Relaxed point defects in CdLi4Si2Te3Se4 (C2)

Each is one defect in a periodic cell, named by the atoms that it adds and removes. Nearby atoms may have rearranged, and its site needn't be the most stable one. Unless it was free, the lattice is the bulk crystal's, which may come from another functional.

Se in place of one Si atom (Cd4Li16Se17Si7Te12, charge +2), relaxed in r2SCAN+rVV10:
56
Lattice="1.2318 6.0975 -9.1083 1.2318 -6.0975 -9.1083 -12.9774 0 -0.0868" pbc="T T T"
Li -1.571 0.198 -16.682
Se -3.513 -1.316 -16.201
Si -5.388 -0.135 -15.696
Se -7.185 -1.306 -15.059
Se -0.702 1.855 -14.939
Li -9.001 0.177 -14.204
Te -4.598 1.416 -13.778
Te -11.068 -1.618 -13.696
Li -6.703 -2.827 -13.135
Li -0.126 0.204 -13.105
Li -6.633 3.274 -13.131
Se -2.085 -1.31 -12.657
Se -8.463 1.747 -12.366
Si -3.892 -0.23 -11.95
Si -10.298 2.878 -11.807
Si -10.424 -3.127 -11.715
Se -5.71 -1.397 -11.304
Se 0.789 1.736 -11.321
Se -5.53 4.538 -11.236
Se 0.69 -4.3 -11.061
Li -1.307 -2.756 -10.826
Li -7.703 0.04 -10.703
Li -1.069 3.264 -10.685
Te -9.606 4.56 -10.098
Te -3.113 -4.639 -9.959
Te -2.988 1.27 -10.034
Te -9.774 -1.543 -9.879
Cd -5.298 -3.044 -9.214
Cd 1.116 0.218 -9.163
Cd 1.207 -6.044 -9.113
Cd -5.329 3.099 -9.012
Te -1.514 -0.796 -8.85
Te -7.422 -4.713 -8.419
Te -7.378 1.383 -8.344
Te -0.9 4.495 -8.259
Li -9.327 3.224 -7.681
Li -9.27 -2.884 -7.573
Se -4.892 -1.432 -7.088
Li -3.217 0.382 -7.114
Se -11.281 1.717 -7.122
Se -11.161 -4.502 -7.013
Se -0.043 -3.062 -6.571
Si -6.681 -0.181 -6.492
Si -0.097 2.97 -6.429
Se -8.517 -1.273 -5.841
Se -1.898 1.861 -5.693
Li -10.218 0.452 -5.253
Li -3.952 3.223 -5.299
Li -3.855 -2.694 -5.198
Te -12.202 -1.58 -4.556
Te -5.892 1.323 -4.558
Li -1.336 0.329 -3.835
Se -3.186 -1.272 -3.296
Se -9.826 1.816 -3.2
Si -5.023 -0.174 -2.637
Li -8.728 0.051 -1.742

Se in place of one Si atom (Cd4Li16Se17Si7Te12, charge +1, atomic moments summing to 0.6 μB), loosely relaxed in r2SCAN+rVV10:
56
Lattice="1.2318 6.0975 -9.1083 1.2318 -6.0975 -9.1083 -12.9774 0 -0.0868" pbc="T T T"
Li -1.609 0.139 -16.746
Se -3.537 -1.358 -16.202
Si -5.377 -0.136 -15.664
Se -0.835 1.832 -15.054
Se -7.196 -1.272 -15.014
Li -9.067 0.261 -14.321
Te -11.08 -1.603 -13.723
Te -4.596 1.407 -13.727
Li -6.664 -2.793 -13.116
Li -0.149 0.298 -13.15
Li -6.635 3.303 -13.139
Se -2.047 -1.281 -12.564
Se -8.519 1.797 -12.454
Si -10.389 -3.124 -11.753
Si -3.858 -0.192 -11.848
Si -10.325 2.954 -11.809
Se -5.696 -1.375 -11.268
Se 0.788 1.742 -11.292
Se -5.612 4.61 -11.224
Se 0.746 -4.328 -11.107
Li -1.242 -2.814 -10.797
Li -7.69 0.128 -10.775
Li -1.144 3.209 -10.693
Te -3.122 -4.644 -9.994
Te -9.55 4.471 -9.972
Te -9.694 -1.532 -9.935
Te -2.989 1.257 -9.929
Cd -5.271 -3.03 -9.198
Cd 1.137 0.166 -9.163
Cd -5.191 3.029 -9.095
Te -1.297 -1.166 -8.594
Te -7.389 -4.68 -8.371
Te -7.354 1.418 -8.364
Te -0.88 4.49 -8.291
Li -9.296 -2.873 -7.595
Li -9.303 3.167 -7.565
Se -11.207 -4.47 -7.163
Li -3.113 0.297 -7.21
Se -4.884 -1.421 -7.074
Se -11.291 1.686 -7.103
Se -0.144 -3.052 -6.618
Si -6.677 -0.154 -6.525
Si -0.104 2.96 -6.448
Se -8.511 -1.253 -5.873
Se -1.932 1.863 -5.744
Li -3.93 3.277 -5.251
Li -3.895 -2.713 -5.188
Li -10.266 0.395 -5.203
Te -5.892 1.353 -4.591
Te -12.262 -1.42 -4.432
Li -1.409 0.341 -3.845
Se -3.243 -1.28 -3.292
Se -9.777 1.834 -3.225
Si -5.082 -0.162 -2.665
Li -8.809 0.082 -1.675
Cd -12.943 0.008 -0.142

Te in place of one Li atom (Cd4Li15Se16Si8Te13, charge +1), loosely relaxed in r2SCAN+rVV10:
56
Lattice="1.2318 6.0975 -9.1083 1.2318 -6.0975 -9.1083 -12.9774 0 -0.0868" pbc="T T T"
Li -1.567 0.193 -16.649
Si -5.241 -0.097 -15.708
Se -7.08 -1.324 -15.028
Se -0.727 1.773 -14.9
Te -8.582 0.885 -14.467
Te 1.845 -1.767 -13.725
Te -4.597 1.403 -13.728
Li -0.089 0.176 -13.095
Li -6.686 -2.84 -12.996
Se -2.038 -1.277 -12.419
Se -8.414 2.125 -12.068
Si -10.413 -3.213 -11.839
Si -3.857 -0.136 -11.79
Si -10.497 3.03 -11.704
Se 0.739 -4.433 -11.177
Se -5.708 -1.338 -11.244
Se 0.765 1.648 -11.206
Li -1.188 -2.899 -10.731
Li -7.649 0.133 -10.659
Li -1.193 3.187 -10.737
Te -9.64 -1.594 -10.068
Te -3.116 1.425 -9.979
Te -3.113 -4.65 -9.944
Te -9.693 4.563 -9.899
Cd -5.216 -2.965 -9.168
Cd -5.223 3.103 -9.184
Cd 1.063 -6.092 -9.105
Cd 1.201 -0.008 -9.102
Te -7.31 -4.724 -8.453
Te -1.01 -1.575 -8.31
Te -7.383 1.518 -8.31
Te -0.971 4.421 -8.287
Li -9.118 -2.863 -7.666
Li -2.966 0.154 -7.58
Li -9.477 3.147 -7.57
Se -11.363 -4.089 -7.414
Se -11.366 1.602 -7.12
Se -4.701 4.708 -7.086
Se -4.857 -1.369 -7.044
Si -0.253 -3.064 -6.457
Si -6.648 -0.078 -6.517
Si -0.226 2.825 -6.472
Se -8.499 -1.208 -5.943
Se -2.056 1.689 -5.872
Li -3.846 -2.754 -5.189
Li -10.366 0.289 -5.245
Li -3.849 3.281 -5.178
Te -5.891 1.424 -4.571
Te 0.598 -1.603 -4.515
Li -7.76 -2.697 -4.136
Li -1.463 0.288 -3.927
Se -3.3 -1.265 -3.283
Se -9.808 1.739 -3.324
Si -5.113 -0.113 -2.651
Se -6.926 -1.386 -2.163
Li -8.911 0.067 -1.724

Te in place of one Li atom (Cd4Li15Se16Si8Te13, charge +3), loosely relaxed in r2SCAN+rVV10:
56
Lattice="1.2318 6.0975 -9.1083 1.2318 -6.0975 -9.1083 -12.9774 0 -0.0868" pbc="T T T"
Li -1.621 0.175 -16.594
Se -3.647 -1.259 -16.214
Si -5.414 -0.071 -15.515
Se -7.294 -1.149 -15.057
Se -0.761 1.798 -14.932
Li -9.205 0.219 -14.305
Te -4.623 1.498 -13.677
Te 1.782 -1.622 -13.627
Li -6.682 -2.724 -13.206
Li -0.222 0.282 -13.042
Li -6.653 3.258 -12.935
Se -2.078 -1.24 -12.421
Se -8.555 1.665 -12.447
Si -10.437 -3.256 -11.899
Si -3.874 -0.082 -11.784
Si -10.352 2.858 -11.829
Se -5.718 -1.336 -11.331
Se 0.743 -4.458 -11.221
Se 0.766 1.678 -11.213
Li -1.22 -2.921 -10.797
Li -7.466 0.268 -10.684
Li -1.217 3.174 -10.739
Te -9.68 -1.485 -10.089
Te -9.582 4.405 -10.012
Te -3.121 -4.652 -9.885
Te -3.154 1.457 -9.948
Cd 1.117 5.877 -9.354
Cd -4.971 -2.706 -9.23
Cd -5.256 3.131 -9.175
Cd 1.062 0.221 -9.02
Te -7.176 -4.576 -8.453
Te -0.886 -1.654 -8.363
Te -7.375 1.479 -8.289
Te -0.998 4.433 -8.286
Te -9.376 -2.931 -7.591
Li -2.737 0.192 -7.564
Li -9.338 3.222 -7.556
Se -11.542 -4.739 -7.191
Se -11.287 1.734 -7.051
Se -4.668 -1.308 -7.019
Si -0.2 -3.181 -6.509
Si -6.415 0.014 -6.515
Si -0.182 2.918 -6.462
Se -1.997 1.789 -5.826
Se -8.238 -1.148 -5.739
Li -10.347 0.303 -5.235
Li -3.831 3.405 -5.248
Li -3.808 -2.727 -5.13
Te -12.262 -1.712 -4.701
Te -5.835 1.496 -4.541
Li -1.375 0.208 -4.023
Se -9.765 1.834 -3.342
Se -3.294 -1.221 -3.236
Si -5.11 -0.071 -2.626
Se -6.97 -1.265 -2.08
Li -9.028 0.118 -1.759

Te in place of one Li atom (Cd4Li15Se16Si8Te13, charge -1), loosely relaxed in r2SCAN+rVV10:
56
Lattice="1.2318 6.0975 -9.1083 1.2318 -6.0975 -9.1083 -12.9774 0 -0.0868" pbc="T T T"
Li -1.527 0.202 -16.598
Si -5.195 -0.212 -15.774
Se -6.913 -1.545 -15.234
Se -0.774 1.913 -14.955
Te -10.988 -1.64 -13.941
Te -4.404 1.302 -13.831
Te -8.072 0.451 -13.509
Li -6.625 3.021 -13.34
Li 0.01 0.28 -13.214
Li -6.895 -2.494 -12.956
Se -1.894 -1.278 -12.492
Si -10.411 -3.099 -11.9
Si -3.731 -0.167 -11.84
Se -8.496 2.347 -11.693
Si -10.567 3.233 -11.667
Se 0.697 -4.281 -11.282
Se 0.722 1.766 -11.251
Se -5.483 -1.444 -11.19
Li -7.577 -0.035 -10.861
Li -1.248 -2.86 -10.722
Li -1.208 3.279 -10.746
Te -9.655 -1.607 -10.008
Te -3.081 1.46 -10.045
Te -3.098 -4.703 -9.939
Te -9.907 4.837 -9.856
Cd -5.282 3.052 -9.271
Cd 1.208 0.094 -9.185
Cd 0.946 -5.713 -9.011
Cd -5.131 -3.008 -9.044
Te -7.287 -4.685 -8.398
Te -0.952 -1.536 -8.355
Te -7.371 1.357 -8.425
Te -0.95 4.488 -8.321
Li -9.419 3.138 -7.797
Li -9.351 -3.003 -7.611
Li -2.895 0.197 -7.64
Se -11.338 1.649 -7.158
Se -4.617 4.664 -7.231
Se -11.39 -4.35 -6.96
Se -4.796 -1.299 -7.014
Si -0.182 -3.046 -6.496
Si -6.665 -0.101 -6.508
Si -0.198 2.901 -6.506
Se -8.475 -1.304 -5.938
Se -2.039 1.748 -5.922
Li -10.303 0.305 -5.276
Li -3.852 -2.694 -5.192
Li -3.898 3.282 -5.223
Te 0.567 -1.486 -4.553
Te -5.995 1.447 -4.552
Li -1.474 0.351 -3.969
Se -3.313 -1.208 -3.319
Se -9.806 1.81 -3.337
Si -5.165 -0.113 -2.678
Se -6.968 -1.436 -2.262
Li -8.941 0.085 -1.695

Te in place of one Li atom (Cd4Li15Se16Si8Te13, charge -3), loosely relaxed in r2SCAN+rVV10:
56
Lattice="1.2318 6.0975 -9.1083 1.2318 -6.0975 -9.1083 -12.9774 0 -0.0868" pbc="T T T"
Li -1.68 0.206 -16.604
Si -5.473 -0.299 -15.421
Se -0.729 1.93 -15.006
Te -7.977 -0.15 -13.985
Te 1.867 -1.708 -13.805
Te -4.296 1.704 -13.568
Li 0.003 0.341 -13.227
Li -6.48 3.332 -13.187
Li -6.861 -2.621 -12.971
Se -1.86 -1.136 -12.446
Se -8.492 2.142 -12.198
Si -10.447 -3.124 -11.854
Si -3.698 0.056 -11.82
Si -10.437 3.171 -11.819
Se -5.431 -1.353 -11.262
Se 0.724 1.855 -11.319
Li -7.605 -0.046 -11.183
Se 0.715 -4.327 -11.113
Li -1.272 -2.854 -10.784
Li -1.241 3.292 -10.65
Te -9.683 -1.51 -10.066
Te -9.736 4.702 -9.959
Te -3.159 -4.595 -9.914
Te -3.024 1.454 -9.838
Cd 1.077 0.086 -9.325
Cd -5.351 -2.961 -9.103
Cd -5.174 3.137 -9.13
Cd -11.773 -5.861 -8.971
Te -7.285 1.277 -8.577
Te -0.99 -1.556 -8.393
Te -7.374 -4.65 -8.319
Te -0.925 4.564 -8.259
Li -9.56 2.812 -8.068
Li -9.284 -2.891 -7.659
Li -2.931 0.117 -7.536
Se -11.514 1.564 -7.214
Se -4.66 4.654 -7.116
Se -4.839 -1.349 -6.965
Se -11.291 -4.285 -6.909
Si -0.142 -3.026 -6.543
Si -6.654 -0.052 -6.533
Si -0.308 2.87 -6.487
Se -8.331 3.866 -6.286
Se -8.485 -1.21 -5.917
Se -2.125 1.71 -5.844
Li -10.306 0.407 -5.333
Li -3.883 3.387 -5.165
Li -3.693 -2.595 -5.089
Te 0.587 -1.446 -4.605
Te -5.964 1.48 -4.528
Li -1.393 0.393 -3.891
Se -9.872 1.765 -3.3
Se -3.231 -1.117 -3.198
Si -5.134 -0.053 -2.633
Se -6.939 -1.326 -2.119
Li -8.864 0.235 -1.57

Te in place of one Li atom (Cd4Li15Se16Si8Te13, charge +2, atomic moments summing to 0.6 μB), loosely relaxed in r2SCAN+rVV10:
56
Lattice="1.2318 6.0975 -9.1083 1.2318 -6.0975 -9.1083 -12.9774 0 -0.0868" pbc="T T T"
Li -1.609 0.174 -16.606
Se -10.384 1.275 -16.31
Se -3.61 -1.275 -16.175
Si -5.399 -0.083 -15.526
Se -7.271 -1.185 -15.048
Se -0.827 1.841 -14.939
Li -9.179 0.218 -14.302
Te 1.803 -1.646 -13.684
Te -4.632 1.493 -13.67
Li -6.703 -2.739 -13.164
Li -0.195 0.27 -13.11
Li -6.617 3.312 -12.878
Se -2.067 -1.222 -12.394
Se -8.509 1.682 -12.43
Si -10.436 -3.219 -11.892
Si -10.335 2.851 -11.867
Si -3.884 -0.077 -11.777
Se 0.716 -4.46 -11.312
Se -5.73 -1.319 -11.307
Se 0.786 1.667 -11.263
Li -1.212 -2.926 -10.788
Li -1.189 3.17 -10.788
Li -7.63 0.142 -10.665
Te -9.611 4.428 -10.053
Te -9.673 -1.653 -10.023
Te -3.139 1.479 -9.966
Te -3.142 -4.601 -9.865
Cd -5.068 -2.716 -9.189
Cd -5.237 3.151 -9.153
Cd 1.194 0.092 -9.136
Te -0.873 -1.65 -8.382
Te -7.278 -4.533 -8.341
Te -7.359 1.486 -8.318
Te -1.01 4.426 -8.345
Li -2.72 0.194 -7.604
Li -9.341 3.226 -7.596
Se -11.292 1.714 -7.168
Te -9.36 -3.117 -7.021
Se -4.677 -1.257 -7.022
Si -0.222 -3.228 -6.557
Si -6.415 0.076 -6.494
Si -0.162 2.915 -6.528
Se -1.976 1.786 -5.874
Se -8.19 -1.044 -5.611
Li -10.34 0.346 -5.324
Li -3.773 3.413 -5.227
Li -3.866 -2.683 -5.13
Te -12.209 -1.742 -4.78
Te -5.786 1.57 -4.528
Li -1.345 0.184 -4.094
Se -9.805 1.805 -3.399
Se -3.303 -1.187 -3.237
Si -5.113 -0.024 -2.61
Se -6.969 -1.2 -2.013
Li -9.048 0.191 -1.72
Cd -0.149 -0.171 -0.316

Te in place of one Li atom (Cd4Li15Se16Si8Te13, charge -2, atomic moments summing to 0.6 μB), loosely relaxed in r2SCAN+rVV10:
56
Lattice="1.2318 6.0975 -9.1083 1.2318 -6.0975 -9.1083 -12.9774 0 -0.0868" pbc="T T T"
Li -1.642 0.226 -16.602
Se -3.485 -1.326 -16.167
Si -5.516 -0.235 -15.487
Se -0.749 1.932 -14.997
Te -7.912 -0.101 -14.052
Te 1.857 -1.702 -13.765
Te -4.359 1.592 -13.602
Li -0.027 0.342 -13.217
Li -6.483 3.347 -13.182
Li -6.827 -2.615 -13.015
Se -1.887 -1.144 -12.408
Se -8.485 2.135 -12.216
Si -10.439 -3.132 -11.841
Si -3.735 0.003 -11.775
Si -10.445 3.154 -11.842
Se 0.742 1.823 -11.306
Se -5.47 -1.386 -11.226
Li -7.608 -0.03 -11.16
Se 0.724 -4.347 -11.129
Li -1.25 -2.864 -10.767
Li -1.214 3.285 -10.666
Te -9.666 -1.519 -10.059
Te -9.747 4.687 -9.987
Te -3.141 -4.613 -9.92
Te -3.058 1.488 -9.855
Cd 1.108 0.088 -9.287
Cd -5.293 -2.994 -9.056
Cd -5.198 3.17 -9.072
Cd 1.19 -5.863 -8.908
Te -7.282 1.282 -8.573
Te -0.986 -1.544 -8.392
Te -7.406 -4.673 -8.323
Te -0.927 4.557 -8.268
Li -9.543 2.835 -8.075
Li -9.331 -2.889 -7.639
Li -2.905 0.151 -7.526
Se -11.472 1.583 -7.179
Se -4.822 -1.34 -6.972
Se -11.321 -4.302 -6.916
Si -0.161 -3.028 -6.543
Si -6.652 -0.061 -6.541
Si -0.263 2.901 -6.492
Se -8.201 3.924 -6.36
Se -8.476 -1.221 -5.92
Se -2.095 1.775 -5.839
Li -10.311 0.37 -5.296
Li -3.752 -2.638 -5.099
Li -3.895 3.409 -5.149
Te 0.57 -1.457 -4.609
Te -5.956 1.464 -4.541
Li -1.421 0.382 -3.904
Se -9.841 1.794 -3.309
Se -3.257 -1.15 -3.222
Si -5.139 -0.068 -2.637
Se -6.938 -1.343 -2.109
Li -8.881 0.198 -1.608

Te in place of one Li atom (Cd4Li15Se16Si8Te13, charge -4, atomic moments summing to 0.5 μB), loosely relaxed in r2SCAN+rVV10:
56
Lattice="1.2318 6.0975 -9.1083 1.2318 -6.0975 -9.1083 -12.9774 0 -0.0868" pbc="T T T"
Li -1.677 0.176 -16.639
Si -5.521 -0.259 -15.418
Se -0.743 1.942 -15.129
Te -11.099 -1.729 -13.91
Te -8.009 -0.073 -13.846
Te -4.317 1.746 -13.593
Li 0.057 0.466 -13.268
Li -6.534 3.308 -13.179
Li -6.879 -2.626 -12.843
Se -1.853 -1.072 -12.581
Se -8.431 2.176 -11.999
Si -10.449 -3.164 -11.866
Si -3.681 0.089 -11.864
Si -10.376 3.289 -11.64
Se 0.792 1.861 -11.27
Se 0.724 -4.398 -11.164
Se -5.377 -1.342 -11.233
Li -7.573 -0.06 -11.074
Li -1.286 -2.91 -11.023
Li -1.177 3.285 -10.677
Te -9.708 -1.546 -10.069
Te -3.125 -4.611 -9.95
Te -3.045 1.521 -9.888
Te -9.618 4.683 -9.639
Cd 1.01 0.047 -9.361
Cd -5.225 3.151 -9.176
Cd -5.257 -2.933 -9.06
Cd -11.739 -5.877 -8.979
Te -1.107 -1.61 -8.676
Te -7.303 1.283 -8.536
Te -7.333 -4.557 -8.318
Te -0.913 4.544 -8.272
Li -9.559 2.749 -7.847
Li -9.321 -2.888 -7.654
Li -2.87 0.128 -7.615
Se -11.557 1.473 -7.195
Se -4.725 4.686 -7.166
Se -11.339 -4.259 -6.982
Se -4.798 -1.294 -6.938
Si -0.187 -2.928 -6.687
Si -6.65 -0.045 -6.509
Si -0.308 2.843 -6.497
Se -8.329 3.89 -6.122
Se -8.484 -1.209 -5.91
Se -2.147 1.708 -5.856
Li -10.425 0.285 -5.277
Li -3.916 3.406 -5.246
Li -3.658 -2.615 -5.108
Te 0.573 -1.57 -4.611
Te -5.969 1.495 -4.516
Li -1.326 0.309 -3.973
Se -9.878 1.71 -3.295
Se -3.224 -1.126 -3.218
Si -5.13 -0.065 -2.651
Se -6.963 -1.305 -2.153
Li -8.899 0.229 -1.504

Te in place of one Cd atom (Cd3Li16Se16Si8Te13, charge +2), loosely relaxed in r2SCAN+rVV10:
56
Lattice="1.2318 6.0975 -9.1083 1.2318 -6.0975 -9.1083 -12.9774 0 -0.0868" pbc="T T T"
Li -1.664 0.168 -16.648
Se -3.56 -1.39 -16.154
Si -5.372 -0.125 -15.631
Se -7.218 -1.24 -14.993
Se -0.8 1.792 -14.952
Li -8.93 0.354 -14.171
Te -11.055 -1.565 -13.777
Te -4.663 1.406 -13.688
Li -6.634 3.358 -13.151
Li -6.599 -2.769 -13.132
Li -0.212 0.257 -13.098
Se -2.05 -1.254 -12.382
Se -8.551 1.943 -12.214
Si -10.277 -3.104 -11.887
Si -3.89 -0.125 -11.765
Si -10.527 2.913 -11.84
Se 0.757 -4.303 -11.495
Se -5.692 -1.393 -11.236
Se 0.701 1.641 -11.19
Li -1.267 3.153 -10.822
Li -1.256 -2.884 -10.707
Li -7.623 0.102 -10.725
Te -9.618 -1.622 -9.993
Te -9.736 4.534 -9.994
Te -3.121 -4.689 -9.946
Te -3.137 1.425 -9.929
Cd -11.742 0.018 -9.181
Te 1.172 -5.843 -9.149
Cd -5.243 -3.001 -9.139
Cd -5.248 3.101 -9.144
Te -7.373 -4.682 -8.354
Te -7.377 1.433 -8.374
Te -0.917 -1.605 -8.302
Te -0.845 4.443 -8.327
Li -9.262 -2.901 -7.601
Li -2.888 0.147 -7.546
Li -9.246 3.193 -7.518
Se -4.814 -1.367 -7.064
Se -11.199 1.664 -7.117
Se -11.296 -4.33 -6.884
Si -6.629 -0.118 -6.536
Si 0.017 2.927 -6.462
Si -0.246 -3.125 -6.443
Se -1.938 1.942 -6.018
Se -8.467 -1.26 -5.93
Li -3.935 -2.776 -5.185
Li -10.29 0.27 -5.227
Li -3.884 3.349 -5.145
Te 0.587 -1.605 -4.551
Te -5.862 1.407 -4.604
Li -1.539 0.269 -4.144
Se -9.73 1.796 -3.359
Se -3.304 -1.255 -3.318
Si -5.137 -0.126 -2.671
Se -6.949 -1.389 -2.137
Li -8.83 0.199 -1.661

Te in place of one Cd atom (Cd3Li16Se16Si8Te13, charge +1, atomic moments summing to 0.6 μB), loosely relaxed in r2SCAN+rVV10:
56
Lattice="1.2318 6.0975 -9.1083 1.2318 -6.0975 -9.1083 -12.9774 0 -0.0868" pbc="T T T"
Li -1.576 0.19 -16.649
Se -3.516 -1.348 -16.171
Si -5.352 -0.11 -15.649
Se -7.182 -1.256 -15.035
Se -0.826 1.853 -14.945
Li -9.014 0.354 -14.516
Te -11.027 -1.553 -13.8
Te -4.652 1.416 -13.697
Li -6.585 -2.738 -13.133
Li -0.203 0.251 -13.139
Li -6.654 3.337 -13.136
Se -8.556 1.764 -12.5
Se -2.055 -1.258 -12.39
Si -10.448 2.816 -11.945
Si -10.232 -3.015 -11.849
Si -3.882 -0.115 -11.773
Se 0.87 -4.196 -11.298
Se -5.698 -1.359 -11.235
Se 0.744 1.601 -11.224
Li -7.6 0.201 -10.77
Li -1.201 3.142 -10.799
Li -1.21 -2.854 -10.676
Te -9.633 4.358 -10.078
Te -9.523 -1.534 -9.969
Te -3.141 1.456 -9.954
Te -3.119 -4.664 -9.946
Te 1.154 5.964 -9.286
Cd -11.737 0.007 -9.174
Cd -5.244 -2.976 -9.14
Cd -5.241 3.137 -9.146
Te -7.369 1.472 -8.355
Te -7.384 -4.641 -8.335
Te -0.989 -1.516 -8.302
Te -0.915 4.296 -8.23
Li -9.354 -2.888 -7.598
Li -2.897 0.239 -7.507
Li -9.31 3.166 -7.515
Se -11.423 -4.273 -7.094
Se -4.809 -1.328 -7.072
Se -11.239 1.625 -7.063
Si -0.267 -3.062 -6.472
Si -6.637 -0.104 -6.531
Si -0.059 2.839 -6.357
Se -8.464 -1.255 -5.919
Se -1.937 1.782 -5.758
Li -3.945 -2.737 -5.187
Li -10.312 0.253 -5.169
Li -3.861 3.334 -5.17
Te -5.869 1.419 -4.597
Te 0.545 -1.593 -4.516
Li -1.478 0.297 -3.81
Se -9.703 1.852 -3.352
Se -3.342 -1.268 -3.274
Si -5.159 -0.111 -2.651
Se -6.995 -1.349 -2.124
Li -8.898 0.23 -1.636

Te in place of one Si atom (Cd4Li16Se16Si7Te13, charge +2), loosely relaxed in r2SCAN+rVV10:
56
Lattice="1.2318 6.0975 -9.1083 1.2318 -6.0975 -9.1083 -12.9774 0 -0.0868" pbc="T T T"
Li -1.605 0.166 -16.688
Se -3.52 -1.352 -16.185
Si -5.386 -0.157 -15.682
Se -7.185 -1.322 -15.047
Se -0.82 1.835 -14.95
Li -9.009 0.158 -14.216
Te -4.626 1.407 -13.763
Te -11.076 -1.619 -13.694
Li -6.698 -2.825 -13.116
Li -0.135 0.218 -13.126
Li -6.635 3.278 -13.134
Se -2.084 -1.304 -12.635
Se -8.474 1.751 -12.402
Si -3.901 -0.232 -11.939
Si -10.29 2.893 -11.811
Si -10.421 -3.126 -11.712
Se -5.712 -1.402 -11.278
Se 0.786 1.757 -11.343
Se -5.525 4.537 -11.238
Se 0.694 -4.29 -11.038
Li -1.305 -2.749 -10.806
Li -7.7 0.064 -10.723
Li -1.066 3.276 -10.673
Te -9.567 4.518 -10.058
Te -3.097 -4.655 -9.958
Te -3.004 1.291 -10.041
Te -9.759 -1.534 -9.883
Cd -5.277 -3.054 -9.201
Cd 1.139 0.244 -9.192
Cd -5.332 3.094 -9.021
Te -1.505 -0.767 -8.851
Te -7.384 -4.74 -8.422
Te -7.372 1.38 -8.34
Te -0.884 4.507 -8.252
Li -9.211 -2.904 -7.595
Li -9.324 3.194 -7.646
Li -3.265 0.421 -7.151
Se -11.072 -4.55 -7.066
Se -4.891 -1.434 -7.078
Se -11.289 1.705 -7.116
Te -0.065 -2.993 -6.679
Si -6.683 -0.184 -6.489
Si -0.102 2.964 -6.426
Se -8.521 -1.278 -5.846
Se -1.91 1.853 -5.707
Li -3.949 3.22 -5.271
Li -3.917 -2.697 -5.165
Li -10.213 0.456 -5.24
Te -5.895 1.331 -4.558
Te -12.197 -1.494 -4.513
Li -1.355 0.365 -3.815
Se -3.179 -1.27 -3.297
Se -9.821 1.818 -3.189
Si -5.02 -0.176 -2.646
Li -8.729 0.036 -1.743
Cd -12.959 0.016 -0.119

Te in place of one Si atom (Cd4Li16Se16Si7Te13, charge +1, atomic moments summing to 0.6 μB), relaxed in r2SCAN+rVV10:
56
Lattice="1.2318 6.0975 -9.1083 1.2318 -6.0975 -9.1083 -12.9774 0 -0.0868" pbc="T T T"
Li -1.627 0.127 -16.733
Si -5.368 -0.155 -15.674
Se -7.176 -1.304 -15.018
Se -0.924 1.793 -14.987
Li -9.04 0.184 -14.276
Te -11.106 -1.622 -13.712
Te -4.641 1.397 -13.739
Li -6.653 -2.789 -13.097
Li -0.168 0.278 -13.114
Li -6.65 3.308 -13.143
Se -2.079 -1.266 -12.547
Se -8.517 1.783 -12.455
Si -3.887 -0.16 -11.838
Si -10.308 2.935 -11.779
Si -10.395 -3.129 -11.744
Se -5.71 -1.365 -11.251
Se 0.783 1.755 -11.284
Se -5.644 4.652 -11.254
Se 0.755 -4.347 -11.08
Li -1.243 -2.836 -10.825
Li -7.695 0.127 -10.757
Li -1.15 3.242 -10.7
Te -3.112 -4.649 -9.988
Te -3.062 1.378 -9.988
Te -9.698 -1.54 -9.928
Te -9.513 4.441 -9.949
Cd -5.244 -3.013 -9.183
Cd 1.154 0.175 -9.169
Cd -5.24 3.064 -9.137
Te -1.283 -1.169 -8.642
Te -7.347 -4.702 -8.394
Te -7.372 1.425 -8.362
Te -0.867 4.503 -8.284
Li -9.219 -2.903 -7.614
Li -9.317 3.15 -7.545
Li -3.121 0.359 -7.347
Se -11.035 -4.586 -7.158
Se -4.861 -1.388 -7.074
Se -11.305 1.679 -7.095
Se -4.767 4.714 -7.098
Te -0.096 -3.021 -6.621
Si -6.672 -0.142 -6.53
Si -0.121 2.953 -6.449
Se -8.503 -1.257 -5.889
Se -1.942 1.834 -5.766
Li -3.957 -2.707 -5.168
Li -10.241 0.402 -5.212
Li -3.916 3.276 -5.242
Te -5.896 1.377 -4.596
Te -12.24 -1.383 -4.363
Li -1.431 0.366 -3.831
Se -3.256 -1.263 -3.302
Se -9.782 1.841 -3.233
Si -5.093 -0.145 -2.674
Li -8.829 0.095 -1.694
Cd -12.902 -0.033 -0.134

Li in place of one Se atom (Cd4Li17Se15Si8Te12, charge +1), loosely relaxed in r2SCAN+rVV10:
56
Lattice="1.2318 6.0975 -9.1083 1.2318 -6.0975 -9.1083 -12.9774 0 -0.0868" pbc="T T T"
Li -1.681 0.252 -16.627
Se -3.699 -1.254 -16.191
Si -5.499 0.033 -15.687
Se -7.41 -1.064 -15.086
Se -0.65 1.809 -15.007
Li -9.539 0.71 -14.929
Te -4.66 1.532 -13.772
Te 1.735 -1.527 -13.691
Li -6.48 -2.796 -13.413
Li -6.718 3.332 -13.124
Li -0.348 0.361 -13.043
Li -8.432 -0.963 -12.747
Se -8.643 1.667 -12.718
Se -2.185 -1.248 -12.418
Si -10.41 -3.056 -11.854
Si -10.396 2.902 -11.937
Si -3.981 -0.044 -11.849
Se -5.878 -1.26 -11.395
Se 0.752 -4.311 -11.229
Se 0.743 1.74 -11.198
Li -1.269 -2.801 -10.655
Li -7.57 0.495 -10.66
Li -1.26 3.215 -10.709
Te -9.616 -1.46 -10.063
Te -9.433 4.398 -10.146
Te -3.231 -4.585 -9.957
Te -3.219 1.44 -9.963
Cd -5.406 -2.925 -9.283
Cd -5.272 3.182 -9.162
Cd 1.143 0.12 -9.119
Te -7.573 -4.568 -8.427
Te -0.856 4.641 -8.336
Te -0.76 -1.679 -8.244
Te -7.418 1.568 -8.247
Li -9.394 -2.703 -7.611
Li -2.763 0.074 -7.589
Li -9.41 3.306 -7.616
Se -4.842 -1.368 -7.167
Se -11.294 1.769 -7.127
Si -0.137 3.004 -6.551
Si 0.176 -3.44 -6.547
Si -6.621 -0.11 -6.549
Se -1.995 1.891 -5.982
Se -8.481 -1.186 -5.878
Li -3.72 -2.703 -5.293
Li -3.872 3.412 -5.278
Li -10.416 0.321 -5.232
Te -5.777 1.395 -4.652
Te 0.611 -1.651 -4.601
Li -1.411 0.351 -4.066
Se -9.78 1.99 -3.438
Se -3.26 -1.212 -3.292
Si -5.102 -0.094 -2.67
Se -6.952 -1.316 -2.168
Li -8.871 0.282 -1.798
Cd 0.022 -0.244 -0.528
